Relaxed structures: KNaZn3O4

In KNaZn3O4, every K atom was replaced by Rb, Ag, Cs or Tl. Each began in the structure of KNaZn3O4, and the atoms and the lattice relaxed within its symmetry.

RbNaZn3O4 (Cm), relaxed in PBEsol (VASP):
{"group": "Cm", "cell": {"a": 11.843, "b": 3.411, "c": 8.368, "beta": 133.08}, "sites": [["Na", "2a", 0.3764, 0, 0.5456], ["O", "2a", 0.1266, 0.5, 0.8586], ["O", "2a", 0.2089, 0, 0.6157], ["O", "2a", 0.234, 0.5, 0.3294], ["O", "2a", 0.401, 0, 0.1896], ["Rb", "2a", 0.4954, 0.5, 0.9949], ["Zn", "2a", 0.1316, 0.5, 0.4411], ["Zn", "2a", 0.1897, 0, 0.8255], ["Zn", "2a", 0.3111, 0.5, 0.1913]]}

AgNaZn3O4 (Cm), unstable to distortion according to a learned potential, relaxed in PBEsol (VASP):
{"group": "Cm", "cell": {"a": 11.284, "b": 3.358, "c": 8.016, "beta": 130.87}, "sites": [["Ag", "2a", 0.4903, 0.5, 0.9757], ["Na", "2a", 0.3432, 0.5, 0.2148], ["O", "2a", 0.1046, 0.5, 0.8617], ["O", "2a", 0.1525, 0, 0.549], ["O", "2a", 0.3147, 0.5, 0.4581], ["O", "2a", 0.4105, 0, 0.0841], ["Zn", "2a", 0.1111, 0.5, 0.3851], ["Zn", "2a", 0.1793, 0, 0.8131], ["Zn", "2a", 0.3767, 0, 0.6163]]}

CsNaZn3O4 (Cm), relaxed in PBEsol (VASP):
{"group": "Cm", "cell": {"a": 11.908, "b": 3.488, "c": 8.374, "beta": 132.93}, "sites": [["Cs", "2a", 0.0075, 0, 0.0102], ["Na", "2a", 0.1211, 0.5, 0.4535], ["O", "2a", 0.1014, 0.5, 0.8066], ["O", "2a", 0.2587, 0, 0.6592], ["O", "2a", 0.3018, 0.5, 0.3971], ["O", "2a", 0.3666, 0, 0.1399], ["Zn", "2a", 0.187, 0, 0.8057], ["Zn", "2a", 0.3108, 0.5, 0.1759], ["Zn", "2a", 0.3703, 0, 0.5601]]}

TlNaZn3O4 (Cm), relaxed in PBEsol (VASP):
{"group": "Cm", "cell": {"a": 11.924, "b": 3.398, "c": 8.409, "beta": 133.13}, "sites": [["Na", "2a", 0.124, 0.5, 0.4395], ["O", "2a", 0.1035, 0.5, 0.81], ["O", "2a", 0.2777, 0, 0.6861], ["O", "2a", 0.3049, 0.5, 0.4049], ["O", "2a", 0.3686, 0, 0.1463], ["Tl", "2a", 0.4806, 0.5, 0.9738], ["Zn", "2a", 0.1929, 0, 0.8169], ["Zn", "2a", 0.2966, 0.5, 0.1692], ["Zn", "2a", 0.3765, 0, 0.5614]]}
